Relaxed surfaces of Zn3InAlO6 (R3m)

Miller indices refer to the conventional cell with roughly a = 3.3 Å, c = 41.7 Å. A slab's termination, or an adsorbate's site, needn't be the most stable one. Unless it was free, the lattice is the bulk crystal's, which may come from another functional.

A (10-11) slab (4 Al, 4 In, 24 O and 12 Zn atoms), relaxed in r2SCAN with the first 22 atoms held:
44
Lattice="3.2486 0 0 -1.6243 13.7936 0 0 0 24.4818" pbc="T T F"
O 0 9.704 9.977
Zn 0 7.747 10.11
O 0 4.517 10.33
Al 0 2.639 10.458
O 0 0.767 10.586
In 1.624 10.865 10.838
O 1.624 7.183 11.089
Zn 1.624 5.219 11.222
O 1.624 2.707 11.394
Zn 1.624 0.187 11.565
O 0 12.031 11.698
O 1.624 9.895 12.784
Zn 1.624 7.939 12.917
O 1.624 4.708 13.137
Al 1.624 2.831 13.265
O 1.624 0.958 13.393
In 0 11.056 13.645
O 0 7.374 13.895
Zn 0 5.41 14.029
O 0 2.898 14.2
Zn 0 0.378 14.372
O 1.624 12.222 14.505
O 1.624 9.572 7.156
O 1.624 4.16 7.419
Zn 1.624 7.752 7.614
O 1.624 0.706 7.666
Al 1.624 2.451 7.87
In 0 10.633 8.01
O 0 6.942 8.216
Zn 0 4.886 8.272
Zn 0 0.067 8.61
O 0 2.523 8.682
O 1.624 11.852 8.768
O 0 10.192 15.702
Zn 0 8.204 15.831
O 0 4.896 15.967
Al 0 2.99 16.109
O 0 1.037 16.187
Zn 1.624 5.719 16.547
In 1.624 11.433 16.514
O 1.624 7.573 16.621
O 1.624 2.944 16.826
Zn 1.624 0.556 17.022
O 0 12.45 17.388

A (11-20) slab (7 Al, 7 In, 42 O and 21 Zn atoms), relaxed in r2SCAN:
77
Lattice="5.6267 0 0 1.8756 13.7616 0 0 0 24.0857" pbc="T T F"
O 3.601 0.786 7.063
O 3.55 4.242 7.057
O 3.937 9.656 7.081
O 1.707 11.878 7.123
O 5.625 6.762 7.238
In 5.646 10.755 7.23
Zn 5.321 0.03 7.392
Al 3.81 2.524 7.403
O 5.564 2.605 7.415
Zn 5.383 4.862 7.362
Zn 4.087 7.795 7.435
Zn 2.775 0.067 8.742
Zn 2.811 5.038 8.697
Zn 6.625 7.547 8.714
O 6.617 9.561 8.715
In 2.821 10.733 8.658
O 0.892 0.602 8.795
O 2.889 7.029 8.755
O 4.673 11.85 8.773
Al 0.934 2.538 8.864
O 2.776 2.481 8.939
O 0.97 4.434 8.885
O 3.766 9.617 10.35
O 3.772 0.605 10.414
O 3.78 4.423 10.395
O 5.677 7.058 10.415
Zn 3.793 7.649 10.426
In 5.647 10.675 10.402
O 1.889 11.76 10.378
Al 3.779 2.518 10.463
O 5.635 2.499 10.48
Zn 5.641 5.086 10.461
Zn 1.885 13.721 10.457
O 0.987 0.608 12.043
Al 0.968 2.515 12.043
O 2.838 2.521 12.043
O 0.984 4.411 12.043
Zn 2.854 5.044 12.043
O 2.862 7.028 12.043
Zn 6.609 7.644 12.043
O 6.589 9.603 12.043
In 2.837 10.68 12.043
O 4.712 11.763 12.043
Zn 4.728 13.722 12.043
Al 3.779 2.518 13.623
O 5.635 2.499 13.606
Zn 5.641 5.086 13.625
Zn 1.885 13.721 13.629
O 3.772 0.605 13.672
O 3.78 4.423 13.691
O 5.677 7.058 13.671
Zn 3.793 7.649 13.66
O 3.766 9.617 13.736
In 5.647 10.675 13.684
O 1.889 11.76 13.708
O 2.776 2.481 15.147
Al 0.934 2.538 15.222
O 0.97 4.434 15.2
Zn 2.775 0.067 15.344
O 0.892 0.602 15.29
O 2.889 7.029 15.331
O 4.673 11.85 15.313
Zn 2.811 5.038 15.389
Zn 6.625 7.547 15.372
O 6.617 9.561 15.371
In 2.821 10.733 15.428
Zn 5.321 0.03 16.694
Al 3.81 2.524 16.683
O 5.564 2.605 16.67
Zn 5.383 4.862 16.724
Zn 4.087 7.795 16.651
O 5.625 6.762 16.848
In 5.646 10.755 16.856
O 3.601 0.786 17.022
O 3.55 4.242 17.029
O 3.937 9.656 17.004
O 1.707 11.878 16.962

A (11-23) slab (7 Al, 7 In, 42 O and 21 Zn atoms), relaxed in r2SCAN with the first 29 atoms held:
77
Lattice="5.6267 0 0 -0.9378 13.8572 0 0 0 25.4025" pbc="T T F"
O 0 2.123 10.692
Al 3.751 2.12 10.692
O 3.751 3.988 10.912
Zn 0 4.624 10.987
O 0 6.579 11.218
Zn 3.751 7.204 11.292
O 3.751 9.151 11.522
In 0 10.244 11.651
O 1.876 11.341 11.78
Zn 1.876 13.282 12.009
O 0.938 0.065 12.085
Al 0.938 1.929 12.305
O 2.813 1.933 12.305
O 0.938 3.798 12.525
Zn 2.813 4.434 12.6
O 2.813 6.389 12.831
Zn 0.938 7.014 12.905
O 0.938 8.961 13.135
In 2.813 10.053 13.264
O 4.689 11.15 13.393
Zn 4.689 13.091 13.622
O 2.813 13.732 13.698
O 0 1.743 13.918
Al 3.751 1.739 13.918
O 3.751 3.608 14.139
Zn 0 4.243 14.214
O 0 6.198 14.444
Zn 3.751 6.823 14.518
O 3.751 8.771 14.748
O 3.497 0.848 7.084
Zn 5.27 0.467 7.486
O 3.564 4.295 7.551
O -0.142 2.458 7.72
Al 3.714 2.554 7.677
Zn -0.313 4.997 7.945
O -0.005 6.846 8.012
O 3.914 9.624 8.219
Zn 4.024 7.753 8.362
In 0.032 10.627 8.504
O 1.751 11.688 8.465
Zn 1.819 13.61 8.671
O 0.902 0.353 8.825
Al 0.913 2.375 9.145
O 2.725 2.31 9.176
O 0.916 4.233 9.276
Zn 2.787 4.836 9.331
O 2.85 6.789 9.547
Zn 0.957 7.336 9.654
O 0.98 9.306 9.867
In 2.811 10.46 9.97
O 4.663 11.548 10.145
O 3.733 0.244 10.365
Zn 4.66 13.464 10.474
In -0.008 9.834 14.919
O 1.872 10.939 15.03
O -0.021 13.51 15.315
O 2.791 1.529 15.426
Zn 1.842 12.869 15.356
Al 0.96 1.568 15.511
O 0.988 3.447 15.672
Zn 2.824 4.015 15.957
O 2.871 5.984 16.078
Zn 0.977 6.511 16.187
O 0.943 8.481 16.313
In 2.765 9.664 16.683
O 4.634 10.81 16.654
Zn 4.446 12.722 16.671
Al 3.847 1.373 16.941
O -0.021 1.489 16.969
O 2.737 13.469 17.012
Zn -0.207 3.661 17.278
O 3.564 3.035 17.481
Zn 4.087 6.559 17.486
O 0.011 5.532 17.567
O 3.942 8.357 17.995
In 0.016 9.439 18.069
O 1.708 10.373 18.348

A (01-12) slab (8 Al, 8 In, 48 O and 24 Zn atoms), relaxed in r2SCAN with the first 38 atoms held:
88
Lattice="6.4971 0 0 0 13.8889 0 0 0 25.4903" pbc="T T F"
Al 1.624 1.861 10.711
Al 4.873 1.861 10.711
O 1.624 3.726 10.965
O 4.873 3.726 10.965
O 0 11.188 11.036
O 3.249 11.188 11.036
Zn 0 13.125 11.3
Zn 3.249 13.125 11.3
Zn 1.624 6.934 11.403
Zn 4.873 6.934 11.403
O 0 1.739 11.641
O 3.249 1.739 11.641
O 1.624 8.877 11.667
O 4.873 8.877 11.667
Zn 0 4.234 11.981
Zn 3.249 4.234 11.981
O 0 6.184 12.247
O 3.249 6.184 12.247
In 0 9.84 12.745
In 3.249 9.84 12.745
O 0 13.511 13.245
O 3.249 13.511 13.245
Al 0 1.482 13.499
Al 3.249 1.482 13.499
O 0 3.346 13.753
O 3.249 3.346 13.753
O 1.624 10.808 13.824
O 4.873 10.808 13.824
Zn 1.624 12.745 14.087
Zn 4.873 12.745 14.087
Zn 0 6.555 14.19
Zn 3.249 6.555 14.19
O 1.624 1.359 14.429
O 4.873 1.359 14.429
O 0 8.497 14.455
O 3.249 8.497 14.455
Zn 1.624 3.854 14.769
Zn 4.873 3.854 14.769
O 3.249 0.649 7.491
In 0 11.107 7.469
O 0 0.533 7.556
O 0 3.961 8.008
Al 0 2.2 8.119
Al 3.249 2.273 8.125
O 3.249 4.025 8.056
O 1.713 11.71 8.211
O 4.784 11.71 8.211
Zn 1.693 13.678 8.341
Zn 4.804 13.678 8.341
O 0 9.341 8.716
O 1.624 2.123 8.945
O 4.873 2.123 8.945
Zn 1.599 4.513 9.029
Zn 4.898 4.513 9.029
Zn 3.249 7.372 9.034
Zn 0 7.459 8.953
O 3.249 9.206 8.98
O 1.585 6.503 9.393
O 4.912 6.503 9.393
In 1.681 10.286 9.918
In 4.816 10.286 9.918
O 1.629 13.877 10.402
O 4.868 13.877 10.402
O 1.62 5.794 14.995
O 4.877 5.794 14.995
In 1.582 9.47 15.624
In 4.915 9.47 15.624
O 1.604 13.086 16.024
O 4.893 13.086 16.024
Al 1.677 1.104 16.314
Al 4.82 1.104 16.314
O 1.778 3.012 16.547
O 4.719 3.012 16.547
O 0 10.464 16.558
Zn 0 12.287 16.56
Zn 3.249 12.342 16.694
O 3.249 10.36 16.755
O 0 1.181 16.989
Zn 1.406 6.053 16.978
Zn 5.091 6.053 16.978
O 3.249 0.808 17.066
O 1.421 8 17.227
O 5.077 8 17.227
Zn 0 3.227 17.343
Zn 3.249 3.917 17.325
O 0 5.068 17.771
O 3.249 5.768 17.768
In 3.249 8.116 17.89
